Relaxed structures from a DFT study of the reaction Ge2H6(g) → Ge2H5* + H* (dissociative adsorption) at two neighbouring rebonded atoms at a step's foot (bare Si and bare Si) on otherwise H-covered Si(001)-2×1 with rebonded SB steps

They can include metastable forms and reference structures, such as a clean host or a free molecule. Learned potentials proposed many of the starting structures, and made any amorphous part.

A slab (Ge2H96Si204), relaxed in r2SCAN+rVV10 with the first 128 atoms held:
302
Lattice="15.3748 0 0 0 30.7495 0 0 0 25" pbc="T T F"
H 1.922 0.789 6
H 5.766 0.789 6
H 9.609 0.789 6
H 13.453 0.789 6
H 1.922 3.055 6
H 5.766 3.055 6
H 9.609 3.055 6
H 13.453 3.055 6
H 1.922 4.633 6
H 5.766 4.633 6
H 9.609 4.633 6
H 13.453 4.633 6
H 1.922 6.899 6
H 5.766 6.899 6
H 9.609 6.899 6
H 13.453 6.899 6
H 1.922 8.476 6
H 5.766 8.476 6
H 9.609 8.476 6
H 13.453 8.476 6
H 1.922 10.742 6
H 5.766 10.742 6
H 9.609 10.742 6
H 13.453 10.742 6
H 1.922 12.32 6
H 5.766 12.32 6
H 9.609 12.32 6
H 13.453 12.32 6
H 1.922 14.586 6
H 5.766 14.586 6
H 9.609 14.586 6
H 13.453 14.586 6
H 1.922 16.164 6
H 5.766 16.164 6
H 9.609 16.164 6
H 13.453 16.164 6
H 1.922 18.43 6
H 5.766 18.43 6
H 9.609 18.43 6
H 13.453 18.43 6
H 1.922 20.007 6
H 5.766 20.007 6
H 9.609 20.007 6
H 13.453 20.007 6
H 1.922 22.273 6
H 5.766 22.273 6
H 9.609 22.273 6
H 13.453 22.273 6
H 1.922 23.851 6
H 5.766 23.851 6
H 9.609 23.851 6
H 13.453 23.851 6
H 1.922 26.117 6
H 5.766 26.117 6
H 9.609 26.117 6
H 13.453 26.117 6
H 1.922 27.695 6
H 5.766 27.695 6
H 9.609 27.695 6
H 13.453 27.695 6
H 1.922 29.961 6
H 5.766 29.961 6
H 9.609 29.961 6
H 13.453 29.961 6
Si 1.922 1.922 6.968
Si 5.766 1.922 6.968
Si 9.609 1.922 6.968
Si 13.453 1.922 6.968
Si 1.922 5.766 6.968
Si 5.766 5.766 6.968
Si 9.609 5.766 6.968
Si 13.453 5.766 6.968
Si 1.922 9.609 6.968
Si 5.766 9.609 6.968
Si 9.609 9.609 6.968
Si 13.453 9.609 6.968
Si 1.922 13.453 6.968
Si 5.766 13.453 6.968
Si 9.609 13.453 6.968
Si 13.453 13.453 6.968
Si 1.922 17.297 6.968
Si 5.766 17.297 6.968
Si 9.609 17.297 6.968
Si 13.453 17.297 6.968
Si 1.922 21.14 6.968
Si 5.766 21.14 6.968
Si 9.609 21.14 6.968
Si 13.453 21.14 6.968
Si 1.922 24.984 6.968
Si 5.766 24.984 6.968
Si 9.609 24.984 6.968
Si 13.453 24.984 6.968
Si 1.922 28.828 6.968
Si 5.766 28.828 6.968
Si 9.609 28.828 6.968
Si 13.453 28.828 6.968
Si 0 1.922 8.327
Si 3.844 1.922 8.327
Si 7.687 1.922 8.327
Si 11.531 1.922 8.327
Si 0 5.766 8.327
Si 3.844 5.766 8.327
Si 7.687 5.766 8.327
Si 11.531 5.766 8.327
Si 0 9.609 8.327
Si 3.844 9.609 8.327
Si 7.687 9.609 8.327
Si 11.531 9.609 8.327
Si 0 13.453 8.327
Si 3.844 13.453 8.327
Si 7.687 13.453 8.327
Si 11.531 13.453 8.327
Si 0 17.297 8.327
Si 3.844 17.297 8.327
Si 7.687 17.297 8.327
Si 11.531 17.297 8.327
Si 0 21.14 8.327
Si 3.844 21.14 8.327
Si 7.687 21.14 8.327
Si 11.531 21.14 8.327
Si 0 24.984 8.327
Si 3.844 24.984 8.327
Si 7.687 24.984 8.327
Si 11.531 24.984 8.327
Si 0 28.828 8.327
Si 3.844 28.828 8.327
Si 7.687 28.828 8.327
Si 11.531 28.828 8.327
Si -0.001 3.844 9.63
Si 3.843 3.844 9.63
Si 7.687 3.844 9.63
Si 11.531 3.844 9.631
Si 3.863 11.527 9.614
Si 7.67 11.525 9.619
Si 11.549 11.526 9.619
Si 15.357 11.528 9.613
Si 3.863 26.911 9.616
Si 7.668 26.91 9.615
Si 11.551 26.91 9.615
Si 15.355 26.91 9.616
Si 3.868 15.381 9.668
Si 7.661 15.381 9.668
Si 11.557 15.381 9.668
Si 15.351 15.381 9.667
Si 3.877 19.218 9.711
Si 7.654 19.219 9.71
Si 11.564 19.219 9.711
Si 15.342 19.218 9.711
Si 3.868 23.057 9.669
Si 7.662 23.057 9.669
Si 11.556 23.057 9.669
Si 15.35 23.057 9.669
Si 3.845 7.717 9.794
Si 7.687 7.717 9.795
Si 11.534 7.717 9.795
Si 15.372 7.716 9.795
Si -0.001 30.718 9.793
Si 3.845 30.719 9.794
Si 7.684 30.718 9.793
Si 11.533 30.718 9.794
Si 1.921 3.843 10.945
Si 5.765 3.842 10.944
Si 9.609 3.843 10.945
Si 13.453 3.845 10.947
Si 1.922 11.497 10.866
Si 9.609 11.495 10.884
Si 1.922 26.939 10.869
Si 9.609 26.939 10.869
Si 5.768 11.579 10.958
Si 13.453 11.581 10.955
Si 1.922 15.381 10.953
Si 9.609 15.387 10.95
Si 1.922 19.218 11.006
Si 9.609 19.22 11.005
Si 1.922 23.056 10.953
Si 9.609 23.057 10.952
Si 5.765 26.857 10.958
Si 13.453 26.856 10.957
Si 5.764 15.43 11.072
Si 13.455 15.431 11.071
Si 5.765 23.009 11.073
Si 13.453 23.009 11.073
Si 1.921 7.757 11.235
Si 5.766 7.774 11.243
Si 9.611 7.752 11.236
Si 13.452 7.774 11.246
Si 5.765 19.219 11.174
Si 13.453 19.219 11.174
Si 1.922 30.678 11.234
Si 5.765 30.658 11.244
Si 9.607 30.675 11.231
Si 13.455 30.656 11.242
Si 1.922 13.393 12.16
Si 9.609 13.403 12.159
Si 1.922 25.043 12.161
Si 9.609 25.043 12.161
Si 5.76 13.471 12.336
Si 13.46 13.473 12.333
Si 1.922 17.269 12.304
Si 9.609 17.272 12.304
Si 1.922 21.168 12.304
Si 9.609 21.169 12.304
Si 5.765 24.966 12.338
Si 13.453 24.966 12.338
Si 1.922 2.009 12.428
Si 5.765 2.002 12.426
Si 9.606 2.003 12.423
Si 13.456 1.998 12.422
Si 1.92 5.677 12.43
Si 5.766 5.682 12.428
Si 9.608 5.674 12.437
Si 13.452 5.683 12.437
Si 1.922 9.849 12.522
Si 9.61 9.831 12.537
Si 1.922 28.588 12.525
Si 9.609 28.587 12.525
Si 5.763 9.87 12.556
Si 13.458 9.875 12.551
Si 5.765 17.273 12.556
Si 13.454 17.274 12.556
Si 5.765 21.165 12.556
Si 13.453 21.165 12.556
Si 5.765 28.557 12.559
Si 13.453 28.557 12.559
Si 3.845 2.637 13.641
Si 7.685 2.633 13.641
Si 11.532 2.618 13.633
Si 15.373 2.635 13.642
Si -0.001 5.046 13.648
Si 3.845 5.048 13.642
Si 7.684 5.044 13.646
Si 11.531 5.023 13.64
Si 0.064 13.131 13.567
Si 3.78 13.131 13.568
Si 7.748 13.15 13.56
Si 11.472 13.153 13.557
Si 0.062 25.303 13.567
Si 3.781 25.303 13.567
Si 7.75 25.304 13.567
Si 11.469 25.304 13.567
Si 0.024 10.633 13.734
Si 3.819 10.632 13.735
Si 7.707 10.648 13.699
Si 11.515 10.658 13.688
Si 0.024 27.801 13.736
Si 3.82 27.802 13.736
Si 7.711 27.802 13.736
Si 11.507 27.802 13.736
Si 0.116 17.18 13.804
Si 3.728 17.18 13.804
Si 7.803 17.185 13.804
Si 11.416 17.185 13.803
Si 0.116 21.256 13.804
Si 3.728 21.256 13.804
Si 7.803 21.258 13.803
Si 11.416 21.258 13.803
H 9.737 7.755 14.72
H 13.241 7.84 14.846
Si 0.711 15.066 14.9
Si 3.132 15.066 14.9
Si 8.399 15.074 14.903
Si 10.82 15.075 14.902
Si 0.712 23.369 14.9
Si 3.132 23.369 14.9
Si 8.399 23.371 14.901
Si 10.82 23.371 14.901
H 3.844 2.11 15.039
H 7.687 2.105 15.038
H 11.531 2.095 15.032
H 15.373 2.106 15.039
H 0.003 5.568 15.047
H 3.844 5.573 15.04
H 7.682 5.566 15.045
Si 0.715 19.218 14.98
Si 3.129 19.218 14.98
Si 8.402 19.222 14.981
Si 10.817 19.222 14.98
H 11.523 5.509 15.053
H 0.044 10.142 15.143
H 3.802 10.141 15.144
H 0.039 28.293 15.146
H 3.804 28.293 15.146
H 7.727 28.293 15.146
H 11.491 28.294 15.145
Ge 10.228 8.129 16.12
Ge 12.633 8.058 16.233
H 0.227 15.066 16.313
H 3.616 15.067 16.313
H 7.913 15.072 16.315
H 11.308 15.071 16.314
H 0.227 23.369 16.314
H 3.617 23.369 16.314
H 7.914 23.37 16.314
H 11.304 23.37 16.314
H 9.695 9.522 16.445
H 0.221 19.218 16.39
H 3.623 19.219 16.39
H 7.909 19.221 16.391
H 11.31 19.221 16.39
H 13.184 9.365 16.793
H 13.088 6.906 17.126
H 9.625 7.127 17.104

A slab (Ge2H96Si204), relaxed in r2SCAN+rVV10 with the first 128 atoms held:
302
Lattice="15.3748 0 0 0 30.7495 0 0 0 25" pbc="T T F"
H 1.922 0.789 6
H 5.766 0.789 6
H 9.609 0.789 6
H 13.453 0.789 6
H 1.922 3.055 6
H 5.766 3.055 6
H 9.609 3.055 6
H 13.453 3.055 6
H 1.922 4.633 6
H 5.766 4.633 6
H 9.609 4.633 6
H 13.453 4.633 6
H 1.922 6.899 6
H 5.766 6.899 6
H 9.609 6.899 6
H 13.453 6.899 6
H 1.922 8.476 6
H 5.766 8.476 6
H 9.609 8.476 6
H 13.453 8.476 6
H 1.922 10.742 6
H 5.766 10.742 6
H 9.609 10.742 6
H 13.453 10.742 6
H 1.922 12.32 6
H 5.766 12.32 6
H 9.609 12.32 6
H 13.453 12.32 6
H 1.922 14.586 6
H 5.766 14.586 6
H 9.609 14.586 6
H 13.453 14.586 6
H 1.922 16.164 6
H 5.766 16.164 6
H 9.609 16.164 6
H 13.453 16.164 6
H 1.922 18.43 6
H 5.766 18.43 6
H 9.609 18.43 6
H 13.453 18.43 6
H 1.922 20.007 6
H 5.766 20.007 6
H 9.609 20.007 6
H 13.453 20.007 6
H 1.922 22.273 6
H 5.766 22.273 6
H 9.609 22.273 6
H 13.453 22.273 6
H 1.922 23.851 6
H 5.766 23.851 6
H 9.609 23.851 6
H 13.453 23.851 6
H 1.922 26.117 6
H 5.766 26.117 6
H 9.609 26.117 6
H 13.453 26.117 6
H 1.922 27.695 6
H 5.766 27.695 6
H 9.609 27.695 6
H 13.453 27.695 6
H 1.922 29.961 6
H 5.766 29.961 6
H 9.609 29.961 6
H 13.453 29.961 6
Si 1.922 1.922 6.968
Si 5.766 1.922 6.968
Si 9.609 1.922 6.968
Si 13.453 1.922 6.968
Si 1.922 5.766 6.968
Si 5.766 5.766 6.968
Si 9.609 5.766 6.968
Si 13.453 5.766 6.968
Si 1.922 9.609 6.968
Si 5.766 9.609 6.968
Si 9.609 9.609 6.968
Si 13.453 9.609 6.968
Si 1.922 13.453 6.968
Si 5.766 13.453 6.968
Si 9.609 13.453 6.968
Si 13.453 13.453 6.968
Si 1.922 17.297 6.968
Si 5.766 17.297 6.968
Si 9.609 17.297 6.968
Si 13.453 17.297 6.968
Si 1.922 21.14 6.968
Si 5.766 21.14 6.968
Si 9.609 21.14 6.968
Si 13.453 21.14 6.968
Si 1.922 24.984 6.968
Si 5.766 24.984 6.968
Si 9.609 24.984 6.968
Si 13.453 24.984 6.968
Si 1.922 28.828 6.968
Si 5.766 28.828 6.968
Si 9.609 28.828 6.968
Si 13.453 28.828 6.968
Si 0 1.922 8.327
Si 3.844 1.922 8.327
Si 7.687 1.922 8.327
Si 11.531 1.922 8.327
Si 0 5.766 8.327
Si 3.844 5.766 8.327
Si 7.687 5.766 8.327
Si 11.531 5.766 8.327
Si 0 9.609 8.327
Si 3.844 9.609 8.327
Si 7.687 9.609 8.327
Si 11.531 9.609 8.327
Si 0 13.453 8.327
Si 3.844 13.453 8.327
Si 7.687 13.453 8.327
Si 11.531 13.453 8.327
Si 0 17.297 8.327
Si 3.844 17.297 8.327
Si 7.687 17.297 8.327
Si 11.531 17.297 8.327
Si 0 21.14 8.327
Si 3.844 21.14 8.327
Si 7.687 21.14 8.327
Si 11.531 21.14 8.327
Si 0 24.984 8.327
Si 3.844 24.984 8.327
Si 7.687 24.984 8.327
Si 11.531 24.984 8.327
Si 0 28.828 8.327
Si 3.844 28.828 8.327
Si 7.687 28.828 8.327
Si 11.531 28.828 8.327
Si 0 3.844 9.629
Si 3.842 3.843 9.63
Si 7.69 3.844 9.63
Si 11.532 3.844 9.629
Si 3.856 11.523 9.619
Si 7.677 11.528 9.613
Si 11.561 11.527 9.617
Si 15.342 11.527 9.62
Si 3.863 26.91 9.616
Si 7.668 26.91 9.616
Si 11.551 26.91 9.615
Si 15.355 26.91 9.615
Si 3.864 15.381 9.668
Si 7.665 15.381 9.667
Si 11.56 15.382 9.668
Si 15.346 15.38 9.668
Si 3.876 19.218 9.711
Si 7.655 19.218 9.711
Si 11.565 19.219 9.71
Si 15.342 19.218 9.71
Si 3.869 23.056 9.669
Si 7.663 23.056 9.669
Si 11.556 23.057 9.668
Si 15.35 23.056 9.668
Si 3.837 7.717 9.791
Si 7.694 7.717 9.793
Si 11.542 7.715 9.794
Si 15.362 7.721 9.801
Si -0.001 30.718 9.793
Si 3.846 30.719 9.795
Si 7.685 30.718 9.794
Si 11.534 30.718 9.794
Si 1.921 3.844 10.944
Si 5.766 3.839 10.942
Si 9.612 3.845 10.946
Si 13.454 3.845 10.945
Si 1.912 11.495 10.87
Si 9.616 11.506 10.867
Si 9.612 15.387 10.948
Si 1.922 26.939 10.869
Si 9.609 26.94 10.869
Si 5.774 11.586 10.955
Si 13.447 11.562 10.979
Si 1.918 15.379 10.953
Si 1.921 19.217 11.006
Si 9.61 19.22 11.006
Si 1.922 23.055 10.953
Si 9.61 23.057 10.953
Si 5.766 26.857 10.958
Si 13.453 26.856 10.957
Si 5.764 15.436 11.065
Si 13.452 15.416 11.078
Si 5.766 23.009 11.073
Si 13.453 23.008 11.072
Si 1.917 7.76 11.235
Si 5.766 7.76 11.229
Si 9.618 7.764 11.229
Si 5.766 19.219 11.174
Si 13.454 19.216 11.173
Si 1.922 30.678 11.234
Si 5.766 30.657 11.245
Si 9.609 30.677 11.232
Si 13.455 30.656 11.242
Si 13.446 7.806 11.266
Si 1.908 13.391 12.163
Si 9.643 13.405 12.157
Si 1.922 25.042 12.161
Si 9.61 25.043 12.161
Si 5.752 13.48 12.332
Si 13.432 13.46 12.346
Si 1.919 17.267 12.303
Si 9.615 17.272 12.303
Si 1.922 21.167 12.304
Si 9.61 21.169 12.304
Si 5.766 24.966 12.338
Si 13.453 24.966 12.337
Si 1.921 2.009 12.428
Si 5.765 2.001 12.426
Si 9.61 2.006 12.425
Si 13.457 2 12.421
Si 1.92 5.679 12.428
Si 5.764 5.678 12.425
Si 9.617 5.683 12.432
Si 13.454 5.692 12.42
Si 1.903 9.849 12.529
Si 9.754 9.848 12.516
Si 1.922 28.587 12.525
Si 9.609 28.587 12.525
Si 5.735 9.852 12.551
Si 13.362 9.896 12.611
Si 5.765 17.273 12.558
Si 13.452 17.269 12.552
Si 5.766 21.165 12.556
Si 13.453 21.163 12.554
Si 5.766 28.556 12.56
Si 13.454 28.557 12.559
Si 7.769 10.702 13.465
Si 7.757 13.194 13.531
Si 3.845 2.636 13.641
Si 7.687 2.636 13.64
Si 11.536 2.626 13.635
Si 15.373 2.638 13.641
Si 3.843 5.047 13.641
Si 7.688 5.047 13.635
Si 11.543 5.033 13.636
Si 15.37 5.049 13.64
Si 0.048 13.122 13.568
Si 3.773 13.141 13.566
Si 11.465 13.074 13.593
Si 0.062 25.302 13.567
Si 3.781 25.302 13.567
Si 7.75 25.303 13.567
Si 11.469 25.303 13.567
Si 3.804 10.646 13.737
Si 15.363 10.618 13.736
Si 0.024 27.801 13.736
Si 3.82 27.801 13.736
Si 7.711 27.801 13.736
Si 11.508 27.802 13.736
Si 0.113 17.178 13.803
Si 3.726 17.181 13.803
Si 7.806 17.187 13.801
Si 11.419 17.177 13.805
Si 0.115 21.255 13.803
Si 3.728 21.256 13.803
Si 7.804 21.257 13.803
Si 11.417 21.256 13.803
Si 11.488 10.541 14.045
H 9.85 7.572 14.799
Si 10.846 15.048 14.882
Si 0.702 15.06 14.896
Si 3.123 15.071 14.902
Si 8.428 15.085 14.907
Si 0.711 23.368 14.9
Si 3.132 23.369 14.9
Si 8.4 23.37 14.901
Si 10.821 23.369 14.9
H 3.845 2.112 15.04
H 7.688 2.116 15.04
H 11.534 2.103 15.035
H 15.373 2.111 15.038
H 11.555 5.531 15.046
H 3.848 5.575 15.039
H 7.676 5.571 15.036
H 15.372 5.574 15.038
Si 0.712 19.216 14.979
Si 3.127 19.218 14.98
Si 8.406 19.221 14.981
Si 10.821 19.217 14.978
H 3.816 10.147 15.145
H 7.921 10.166 15.085
H 0.04 28.293 15.146
H 3.804 28.293 15.146
H 7.727 28.293 15.146
H 11.492 28.294 15.145
H 0.046 10.145 15.152
Ge 9.937 7.924 16.276
H 0.225 15.069 16.312
H 3.612 15.066 16.314
H 7.919 15.059 16.313
H 11.308 15.073 16.305
H 0.227 23.369 16.313
H 3.616 23.369 16.314
H 7.915 23.37 16.314
H 11.305 23.37 16.314
H 0.22 19.218 16.389
H 3.621 19.218 16.39
H 7.91 19.22 16.39
H 11.312 19.221 16.39
Ge 8.593 9.893 16.563
H 11.359 8.242 16.696
H 9.249 11.218 16.915
H 9.338 6.79 17.107
H 7.279 9.737 17.328

A slab (Ge2H96Si204), relaxed in r2SCAN+rVV10 with the first 128 atoms held:
302
Lattice="15.3748 0 0 0 30.7495 0 0 0 25" pbc="T T F"
H 1.922 0.789 6
H 5.766 0.789 6
H 9.609 0.789 6
H 13.453 0.789 6
H 1.922 3.055 6
H 5.766 3.055 6
H 9.609 3.055 6
H 13.453 3.055 6
H 1.922 4.633 6
H 5.766 4.633 6
H 9.609 4.633 6
H 13.453 4.633 6
H 1.922 6.899 6
H 5.766 6.899 6
H 9.609 6.899 6
H 13.453 6.899 6
H 1.922 8.476 6
H 5.766 8.476 6
H 9.609 8.476 6
H 13.453 8.476 6
H 1.922 10.742 6
H 5.766 10.742 6
H 9.609 10.742 6
H 13.453 10.742 6
H 1.922 12.32 6
H 5.766 12.32 6
H 9.609 12.32 6
H 13.453 12.32 6
H 1.922 14.586 6
H 5.766 14.586 6
H 9.609 14.586 6
H 13.453 14.586 6
H 1.922 16.164 6
H 5.766 16.164 6
H 9.609 16.164 6
H 13.453 16.164 6
H 1.922 18.43 6
H 5.766 18.43 6
H 9.609 18.43 6
H 13.453 18.43 6
H 1.922 20.007 6
H 5.766 20.007 6
H 9.609 20.007 6
H 13.453 20.007 6
H 1.922 22.273 6
H 5.766 22.273 6
H 9.609 22.273 6
H 13.453 22.273 6
H 1.922 23.851 6
H 5.766 23.851 6
H 9.609 23.851 6
H 13.453 23.851 6
H 1.922 26.117 6
H 5.766 26.117 6
H 9.609 26.117 6
H 13.453 26.117 6
H 1.922 27.695 6
H 5.766 27.695 6
H 9.609 27.695 6
H 13.453 27.695 6
H 1.922 29.961 6
H 5.766 29.961 6
H 9.609 29.961 6
H 13.453 29.961 6
Si 1.922 1.922 6.968
Si 5.766 1.922 6.968
Si 9.609 1.922 6.968
Si 13.453 1.922 6.968
Si 1.922 5.766 6.968
Si 5.766 5.766 6.968
Si 9.609 5.766 6.968
Si 13.453 5.766 6.968
Si 1.922 9.609 6.968
Si 5.766 9.609 6.968
Si 9.609 9.609 6.968
Si 13.453 9.609 6.968
Si 1.922 13.453 6.968
Si 5.766 13.453 6.968
Si 9.609 13.453 6.968
Si 13.453 13.453 6.968
Si 1.922 17.297 6.968
Si 5.766 17.297 6.968
Si 9.609 17.297 6.968
Si 13.453 17.297 6.968
Si 1.922 21.14 6.968
Si 5.766 21.14 6.968
Si 9.609 21.14 6.968
Si 13.453 21.14 6.968
Si 1.922 24.984 6.968
Si 5.766 24.984 6.968
Si 9.609 24.984 6.968
Si 13.453 24.984 6.968
Si 1.922 28.828 6.968
Si 5.766 28.828 6.968
Si 9.609 28.828 6.968
Si 13.453 28.828 6.968
Si 0 1.922 8.327
Si 3.844 1.922 8.327
Si 7.687 1.922 8.327
Si 11.531 1.922 8.327
Si 0 5.766 8.327
Si 3.844 5.766 8.327
Si 7.687 5.766 8.327
Si 11.531 5.766 8.327
Si 0 9.609 8.327
Si 3.844 9.609 8.327
Si 7.687 9.609 8.327
Si 11.531 9.609 8.327
Si 0 13.453 8.327
Si 3.844 13.453 8.327
Si 7.687 13.453 8.327
Si 11.531 13.453 8.327
Si 0 17.297 8.327
Si 3.844 17.297 8.327
Si 7.687 17.297 8.327
Si 11.531 17.297 8.327
Si 0 21.14 8.327
Si 3.844 21.14 8.327
Si 7.687 21.14 8.327
Si 11.531 21.14 8.327
Si 0 24.984 8.327
Si 3.844 24.984 8.327
Si 7.687 24.984 8.327
Si 11.531 24.984 8.327
Si 0 28.828 8.327
Si 3.844 28.828 8.327
Si 7.687 28.828 8.327
Si 11.531 28.828 8.327
Si -0.001 3.844 9.63
Si 3.842 3.844 9.63
Si 7.689 3.844 9.63
Si 11.532 3.844 9.629
Si 3.856 11.524 9.618
Si 7.678 11.528 9.613
Si 11.562 11.527 9.617
Si 15.343 11.526 9.619
Si 3.863 26.911 9.616
Si 7.668 26.911 9.616
Si 11.551 26.911 9.615
Si 15.355 26.911 9.615
Si 3.864 15.381 9.669
Si 7.665 15.38 9.668
Si 11.559 15.381 9.669
Si 15.345 15.38 9.669
Si 3.876 19.218 9.711
Si 7.655 19.218 9.711
Si 11.565 19.219 9.71
Si 15.342 19.218 9.71
Si 3.869 23.056 9.669
Si 7.663 23.056 9.669
Si 11.556 23.057 9.668
Si 15.35 23.056 9.668
Si 3.837 7.716 9.79
Si 7.694 7.717 9.791
Si 11.543 7.715 9.792
Si 15.362 7.72 9.8
Si 3.846 30.719 9.795
Si 7.686 30.719 9.795
Si 11.533 30.719 9.794
Si 15.373 30.719 9.794
Si 1.921 3.844 10.945
Si 5.766 3.84 10.942
Si 9.611 3.845 10.944
Si 13.453 3.847 10.946
Si 1.913 11.495 10.869
Si 9.617 11.505 10.869
Si 1.922 26.94 10.869
Si 9.609 26.94 10.869
Si 5.775 11.585 10.953
Si 13.448 11.561 10.979
Si 1.918 15.378 10.953
Si 9.612 15.384 10.952
Si 1.921 19.217 11.006
Si 9.61 19.219 11.005
Si 1.922 23.055 10.953
Si 9.61 23.057 10.953
Si 5.766 26.857 10.958
Si 13.453 26.857 10.958
Si 5.765 15.434 11.067
Si 13.451 15.414 11.08
Si 5.766 23.009 11.073
Si 13.453 23.008 11.072
Si 1.917 7.759 11.234
Si 5.765 7.757 11.224
Si 9.618 7.762 11.224
Si 5.766 19.218 11.174
Si 13.454 19.216 11.173
Si 1.922 30.679 11.235
Si 5.766 30.659 11.246
Si 9.61 30.68 11.235
Si 13.453 30.66 11.245
Si 13.448 7.804 11.264
Si 1.908 13.391 12.162
Si 9.644 13.401 12.163
Si 1.922 25.043 12.161
Si 9.61 25.044 12.161
Si 5.753 13.477 12.334
Si 13.432 13.457 12.348
Si 1.92 17.267 12.303
Si 9.615 17.271 12.304
Si 1.922 21.167 12.304
Si 9.61 21.168 12.303
Si 5.766 24.966 12.338
Si 13.453 24.966 12.337
Si 1.921 2.01 12.429
Si 5.766 2.003 12.428
Si 9.611 2.011 12.429
Si 13.452 2.005 12.426
Si 1.919 5.679 12.428
Si 5.764 5.678 12.425
Si 9.615 5.684 12.424
Si 13.452 5.694 12.421
Si 1.903 9.848 12.528
Si 5.734 9.847 12.543
Si 9.76 9.842 12.514
Si 1.922 28.588 12.525
Si 9.609 28.589 12.525
Si 13.365 9.892 12.608
Si 5.765 17.272 12.558
Si 13.452 17.268 12.552
Si 5.766 21.164 12.556
Si 13.453 21.163 12.554
Si 5.766 28.557 12.56
Si 13.453 28.558 12.559
Si 7.768 10.688 13.452
Si 7.757 13.188 13.535
Si 3.844 2.638 13.642
Si 7.688 2.641 13.641
Si 11.533 2.641 13.642
Si 15.372 2.64 13.642
Si 3.843 5.05 13.641
Si 7.69 5.053 13.635
Si 11.536 5.053 13.64
Si 15.368 5.052 13.64
Si 0.049 13.12 13.568
Si 3.773 13.138 13.565
Si 11.467 13.067 13.598
Si 0.062 25.303 13.567
Si 3.781 25.303 13.567
Si 7.75 25.303 13.567
Si 11.469 25.304 13.567
Si 3.806 10.643 13.734
Si 15.364 10.615 13.735
Si 0.024 27.802 13.736
Si 3.82 27.801 13.736
Si 7.711 27.802 13.736
Si 11.508 27.802 13.736
Si 0.113 17.177 13.803
Si 3.726 17.18 13.803
Si 7.807 17.186 13.802
Si 11.419 17.178 13.806
Si 0.115 21.255 13.803
Si 3.728 21.255 13.804
Si 7.804 21.257 13.803
Si 11.417 21.256 13.803
Si 11.494 10.522 14.049
Si 10.849 15.048 14.882
Si 0.702 15.059 14.896
Si 3.124 15.069 14.901
Si 8.428 15.084 14.909
Si 0.711 23.368 14.9
Si 3.132 23.369 14.9
Si 8.4 23.37 14.9
Si 10.821 23.37 14.9
H 3.845 2.114 15.041
H 7.688 2.12 15.041
H 11.532 2.114 15.04
H 15.373 2.114 15.039
H 3.852 5.581 15.038
H 7.686 5.581 15.034
H 11.529 5.579 15.039
H 15.373 5.576 15.038
Si 0.713 19.216 14.979
Si 3.127 19.218 14.98
Si 8.407 19.222 14.982
Si 10.821 19.218 14.979
H 3.821 10.144 15.142
H 7.901 10.165 15.081
H 0.04 28.293 15.146
H 3.804 28.293 15.146
H 7.727 28.293 15.146
H 11.492 28.294 15.146
H 0.046 10.143 15.152
H 9.235 8.314 16.092
H 9.809 12.543 16.349
H 0.226 15.068 16.312
H 3.612 15.065 16.314
H 7.92 15.057 16.315
H 11.314 15.075 16.305
H 0.227 23.368 16.313
H 3.616 23.368 16.314
H 7.916 23.369 16.314
H 11.305 23.37 16.313
H 0.221 19.218 16.39
H 3.621 19.217 16.39
H 7.911 19.22 16.391
H 11.312 19.221 16.39
Ge 8.537 9.605 16.487
H 7.205 9.307 17.172
Ge 9.83 11.42 17.375
H 11.243 10.928 17.623
H 9.164 11.901 18.663
